Relaxed point defects in Hf2Sc4C5 (C2/m)

Each is one defect in a periodic cell, named by the atoms that it adds and removes. Nearby atoms may have rearranged, and its site needn't be the most stable one. Unless it was free, the lattice is the bulk crystal's, which may come from another functional.

O in place of one C atom (C24Hf10OSc20, net moment 1.7 μB), relaxed in r2SCAN:
55
Lattice="-7.7726 0 5.4692 -6.6994 5.0431 -5.3258 -13.3988 0 -10.6516" pbc="T T T"
C -18.2 3.458 -13.288
Sc -20.197 3.176 -11.984
C -13.417 1.646 -10.622
C -22.076 3.421 -10.574
C -16.272 3.407 -10.596
Sc -12.353 3.226 -9.314
Hf -12.661 0.001 -9.17
Sc -15.272 1.877 -9.235
Sc -23.961 3.181 -9.158
Sc -18.17 3.191 -9.21
C -11.523 1.605 -7.969
C -11.509 5.028 -7.969
C -14.391 0.027 -7.946
C -17.258 1.605 -7.922
O -14.391 3.369 -7.946
C -20.178 3.453 -7.911
C -17.273 5.028 -7.922
Hf -10.364 0.002 -6.81
Hf -16.12 0.001 -6.721
Sc -13.51 1.877 -6.656
Sc -10.611 3.191 -6.681
Sc -19.301 1.861 -6.6
Sc -22.171 3.223 -6.55
Sc -16.428 3.226 -6.577
C -15.364 1.646 -5.269
C -9.606 1.608 -5.277
C -12.509 3.407 -5.295
C -6.705 3.421 -5.318
C -18.277 3.397 -5.211
Sc -5.697 1.807 -3.969
Hf -8.862 0.037 -3.875
Sc -11.483 1.855 -3.88
Sc -14.383 3.223 -3.872
Sc -8.585 3.176 -3.908
Hf -14.634 0.001 -3.763
Sc -17.253 1.861 -3.822
C -16.392 0.009 -2.555
C -7.691 1.547 -2.62
C -13.477 1.587 -2.577
C -10.582 3.458 -2.603
C -16.376 3.453 -2.511
Hf -12.361 0.002 -1.369
Hf -6.521 0.037 -1.365
Sc -3.9 1.855 -1.359
Sc -9.685 1.807 -1.271
Sc -12.593 3.181 -1.264
Sc -15.472 1.825 -1.216
C -5.777 1.608 0.037
C -11.578 1.631 0.115
Sc -7.683 1.825 1.445
Hf -10.794 0.002 1.598
Hf -5.019 0.002 1.571
C -6.763 0.009 2.784
C -9.679 1.587 2.807
Hf -8.521 0.001 3.992
